Relaxed structures: P41212 TeO2(101) on I4/mmm Ba2SnO4(001)

2 cells of TeO2(101) on 5 of Ba2SnO4(001), with [010] along [2-10]; the film is strained by +3.2% and −3.0% in the plane and +0.4% along its normal. The learned potential PET-MAD placed the film on the substrate, for up to three pairs of terminations. DFT then relaxed up to 6 Å on each side of the interface, with the rest of the substrate held and the rest of the film rigid, and the same atoms of each slab alone.

The interface (30 Ba, 140 O, 15 Sn and 40 Te atoms), relaxed in r2SCAN+rVV10:
225
Lattice="4.1438 8.2876 0 -8.2876 4.1438 0 0 0 53.76" pbc="T T F"
O -0.004 0.004 7.405
O -4.148 4.147 7.405
O -0.004 4.147 7.405
O -4.148 8.291 7.405
O -0.004 8.291 7.405
Ba -2.071 2.072 7.502
Ba -6.215 6.216 7.502
Ba -2.071 6.216 7.502
Ba 2.072 6.216 7.502
Ba -2.071 10.36 7.502
Sn -0.004 0.001 9.444
O -4.146 2.074 9.447
O -0.002 2.074 9.447
O -6.219 4.144 9.446
Sn -4.148 4.145 9.444
O -2.075 4.144 9.446
Sn -0.004 4.145 9.444
O 2.069 4.144 9.446
O -4.146 6.217 9.447
O -0.002 6.217 9.447
Sn -4.148 8.289 9.444
O -2.075 8.288 9.446
Sn -0.004 8.289 9.444
O 2.069 8.288 9.446
O -4.146 10.361 9.447
Ba -2.076 2.071 11.389
Ba -6.22 6.215 11.389
Ba -2.076 6.215 11.389
Ba 2.068 6.215 11.389
Ba -2.076 10.359 11.389
O -0.001 0.005 11.513
O -4.145 4.149 11.513
O -0.001 4.149 11.513
O -4.145 8.292 11.513
O -0.001 8.292 11.513
O -2.072 2.072 14.009
O -6.216 6.216 14.009
O -2.072 6.216 14.009
O 2.072 6.216 14.009
O -2.072 10.359 14.009
Ba 0 0 14.134
Ba -4.144 4.144 14.134
Ba 0 4.144 14.134
Ba -4.144 8.288 14.134
Ba 0 8.288 14.134
O -4.144 2.072 16.08
Sn -2.072 2.072 16.08
O 0 2.072 16.08
O -6.216 4.144 16.08
O -2.072 4.144 16.08
O 2.072 4.144 16.08
Sn -6.216 6.216 16.08
O -4.144 6.216 16.08
Sn -2.072 6.216 16.08
O 0 6.216 16.08
Sn 2.072 6.216 16.08
O -2.072 8.288 16.08
O 2.072 8.288 16.08
O -4.144 10.359 16.08
Sn -2.072 10.359 16.08
Ba 0 0 18.027
Ba -4.144 4.144 18.027
Ba 0 4.144 18.027
Ba -4.144 8.288 18.027
Ba 0 8.288 18.027
O -2.072 2.072 18.151
O -6.216 6.216 18.151
O -2.072 6.216 18.151
O 2.072 6.216 18.151
O -2.072 10.359 18.151
O 0.001 0.016 20.611
O -4.211 4.125 20.652
O 0.013 4.089 20.652
O 0.084 8.25 20.672
O -4.189 8.391 20.66
Ba -2.101 2.078 20.769
Ba -6.209 6.243 20.786
Ba -2.054 6.206 20.8
Ba 2.053 6.207 20.792
Ba -2.063 10.342 20.805
Sn -0.012 0.018 22.626
O -4.156 6.205 22.617
O -2.071 8.271 22.61
O -0.011 10.357 22.643
Sn -4.168 4.144 22.706
Sn 0.009 4.134 22.719
O 2.058 4.139 22.727
O -2.046 4.157 22.698
O 0.022 6.186 22.725
Sn -4.131 8.293 22.711
Sn -0.009 8.261 22.746
O -0.013 2.05 22.818
O 2.119 8.295 22.818
O -6.292 4.145 22.863
O -4.144 10.436 22.876
Ba -2.232 2.146 24.607
O -4.114 4.153 24.713
O -4.109 8.226 24.695
O -0.086 8.325 24.748
O 0.069 4.214 24.837
Ba 2.128 6.028 24.78
Ba -6.045 6.13 24.824
Ba -2.182 6.253 24.797
Ba -1.993 10.272 24.943
O -0.194 0.41 25.439
Te 0.193 3.92 26.969
Te 3.043 8.292 27.094
O -2.13 1.609 27.175
O -1.055 5.327 27.151
O -3.42 10.408 27.194
O 1.696 4.937 27.295
O -5.641 6.008 27.324
O -4.934 2.472 27.729
O -3.04 6.836 27.721
Te -3.303 3.251 28.233
Te -1.28 7.297 28.215
O 0.175 0.593 28.349
Te -4.808 6.489 28.857
O 1.635 7.579 28.948
Te -2.667 10.62 28.854
O -0.172 3.449 29.004
O -2.014 8.85 29.311
O -4.076 4.765 29.363
O -4.455 9.918 29.737
O -0.915 6.452 29.845
O -2.954 2.374 29.855
Te -0.005 1.884 30.035
Te 1.997 6.12 29.991
O -6.431 5.773 30.088
Te -1.898 5.264 31.33
Te 0.176 9.443 31.309
O -3.209 6.623 31.433
O -1.145 10.768 31.428
O 0.26 3.346 31.519
O 2.344 7.408 31.477
O -7.512 3.904 31.997
O -5.431 8.068 31.984
Te -5.692 4.365 32.319
Te -3.616 8.477 32.311
O -2.589 1.748 32.458
O -0.517 5.892 32.458
O -2.821 4.51 33.041
O -0.749 8.654 33.041
Te 1.156 3.559 33.15
Te 3.228 7.703 33.15
O -6.438 5.968 33.496
O -4.366 10.112 33.496
O -0.648 2.657 33.988
O -5.341 3.537 33.981
O 1.424 6.801 33.988
O -3.27 7.68 33.981
Te -2.504 2.996 34.154
Te -0.432 7.14 34.154
Te -4.272 6.447 35.404
Te -2.2 10.59 35.404
O -2.038 4.534 35.54
O -5.582 7.822 35.497
O 0.034 8.677 35.54
O -3.51 11.966 35.497
O -1.572 0.989 36.07
O 0.5 5.133 36.07
Te 0.261 1.411 36.4
Te 2.333 5.554 36.4
O -4.935 2.921 36.519
O -2.863 7.065 36.519
O -5.167 5.683 37.103
O -3.095 9.827 37.103
Te -1.19 4.732 37.211
Te 0.882 8.876 37.211
O -0.496 2.997 37.557
O 1.576 7.141 37.557
O -2.994 3.83 38.05
O -7.688 4.71 38.042
O -0.922 7.974 38.05
O -5.616 8.853 38.042
Te -4.85 4.169 38.216
Te -2.778 8.313 38.216
Te 1.669 3.476 39.466
Te 3.741 7.62 39.466
O 0.359 4.852 39.559
O -4.384 5.707 39.601
O 2.431 8.995 39.559
O -2.312 9.85 39.601
O -3.918 2.162 40.131
O -1.846 6.306 40.131
Te -2.086 2.584 40.461
Te -0.014 6.728 40.461
O -7.281 4.094 40.581
O -5.21 8.238 40.581
O 0.774 2.712 41.164
O 2.846 6.856 41.164
Te -3.537 5.905 41.273
Te -1.465 10.049 41.273
O -2.807 4.182 41.633
O -0.735 8.326 41.633
O -1.684 1.732 42.105
O -5.356 5.056 42.131
O 0.388 5.876 42.105
O -3.284 9.2 42.131
Te -7.197 5.356 42.294
Te -5.125 9.5 42.294
O -1.943 6.135 43.429
O 0.129 10.279 43.429
Te -0.745 4.709 43.488
Te 1.327 8.853 43.488
O -6.866 6.892 43.761
O -4.794 11.036 43.761
O -4.232 6.763 44.552
O -2.16 10.906 44.552
O -1.504 1.306 44.728
Te -4.696 3.626 44.691
O 0.568 5.449 44.728
Te -2.624 7.77 44.691
O -1.813 4.094 45.159
O 0.259 8.238 45.159
Te -6.122 6.849 45.515
Te -4.05 10.992 45.515
O -5.932 4.982 45.772
O -3.86 9.126 45.772
Te -1.68 2.538 46.237
O -3.892 2.791 46.166
Te 0.392 6.682 46.237
O -1.82 6.934 46.166
O 0.251 2.59 46.339
O 2.322 6.734 46.339

The strained slab of P41212 TeO2(101) alone (80 O and 40 Te atoms), relaxed in r2SCAN+rVV10:
120
Lattice="4.1438 8.2876 0 -8.2876 4.1438 0 0 0 33.6" pbc="T T F"
O -2.418 1.264 7.278
O -0.346 5.408 7.278
Te 0.799 3.868 7.394
O -5.919 6.369 7.444
Te 2.87 8.012 7.394
O -3.848 10.513 7.444
O -2.974 6.154 7.817
O -0.903 10.298 7.817
Te -3.412 2.902 8.109
Te -1.34 7.046 8.11
O 0.03 0.561 8.456
O 2.102 4.704 8.456
O -0.277 3.235 8.882
Te -4.779 6.27 8.914
O 1.795 7.378 8.882
Te -2.708 10.414 8.914
O -4.522 4.402 9.119
O -2.451 8.545 9.119
O -2.948 2.295 9.841
O -0.876 6.439 9.841
Te -0.063 1.773 10.144
Te 2.009 5.916 10.144
O -6.502 5.758 10.171
O -4.43 9.902 10.171
Te -1.906 5.261 11.318
Te 0.166 9.405 11.318
O -3.239 6.581 11.429
O -1.167 10.725 11.429
O 0.229 3.375 11.485
O 2.301 7.519 11.485
O -7.529 3.91 11.986
O -5.457 8.054 11.986
Te -5.704 4.341 12.308
Te -3.632 8.485 12.308
O -2.615 1.742 12.454
O -0.544 5.885 12.454
O -2.847 4.504 13.037
O -0.775 8.647 13.037
Te 1.13 3.553 13.146
Te 3.201 7.696 13.146
O -6.464 5.962 13.492
O -4.392 10.105 13.492
O -0.674 2.651 13.984
O -5.368 3.53 13.977
O 1.398 6.795 13.984
O -3.296 7.674 13.977
Te -2.53 2.99 14.151
Te -0.458 7.133 14.151
Te -4.298 6.44 15.4
Te -2.226 10.584 15.4
O -2.064 4.527 15.536
O -5.609 7.816 15.493
O 0.008 8.671 15.536
O -3.537 11.96 15.493
O -1.598 0.983 16.066
O 0.474 5.126 16.066
Te 0.234 1.404 16.396
Te 2.306 5.548 16.396
O -4.962 2.915 16.515
O -2.89 7.058 16.515
O -5.193 5.677 17.099
O -3.122 9.821 17.099
Te -1.217 4.726 17.207
Te 0.855 8.869 17.207
O -0.523 2.991 17.554
O 1.549 7.135 17.554
O -3.021 3.824 18.046
O -7.714 4.703 18.038
O -0.949 7.968 18.046
O -5.642 8.847 18.038
Te -4.876 4.163 18.212
Te -2.804 8.306 18.212
Te 1.643 3.47 19.462
Te 3.715 7.614 19.462
O 0.333 4.845 19.555
O -4.41 5.7 19.598
O 2.405 8.989 19.555
O -2.338 9.844 19.598
O -3.944 2.156 20.127
O -1.872 6.3 20.127
Te -2.112 2.578 20.457
Te -0.04 6.721 20.457
O -7.308 4.088 20.577
O -5.236 8.232 20.577
O 0.748 2.706 21.16
O 2.82 6.85 21.16
Te -3.563 5.899 21.269
Te -1.491 10.043 21.269
O -2.833 4.176 21.629
O -0.761 8.32 21.629
O -1.71 1.726 22.101
O -5.383 5.05 22.127
O 0.362 5.87 22.101
O -3.311 9.194 22.127
Te -7.223 5.35 22.29
Te -5.152 9.494 22.29
O -1.969 6.129 23.425
O 0.103 10.273 23.425
Te -0.771 4.703 23.484
Te 1.301 8.847 23.484
O -6.893 6.886 23.757
O -4.821 11.029 23.757
O -4.258 6.756 24.549
O -2.186 10.9 24.549
O -1.53 1.299 24.724
Te -4.722 3.62 24.687
O 0.542 5.443 24.724
Te -2.65 7.764 24.687
O -1.84 4.088 25.155
O 0.232 8.231 25.155
Te -6.149 6.843 25.511
Te -4.077 10.986 25.511
O -5.959 4.976 25.768
O -3.887 9.12 25.768
Te -1.707 2.532 26.233
O -3.919 2.784 26.162
Te 0.365 6.676 26.233
O -1.847 6.928 26.162
O 0.224 2.584 26.335
O 2.296 6.728 26.335
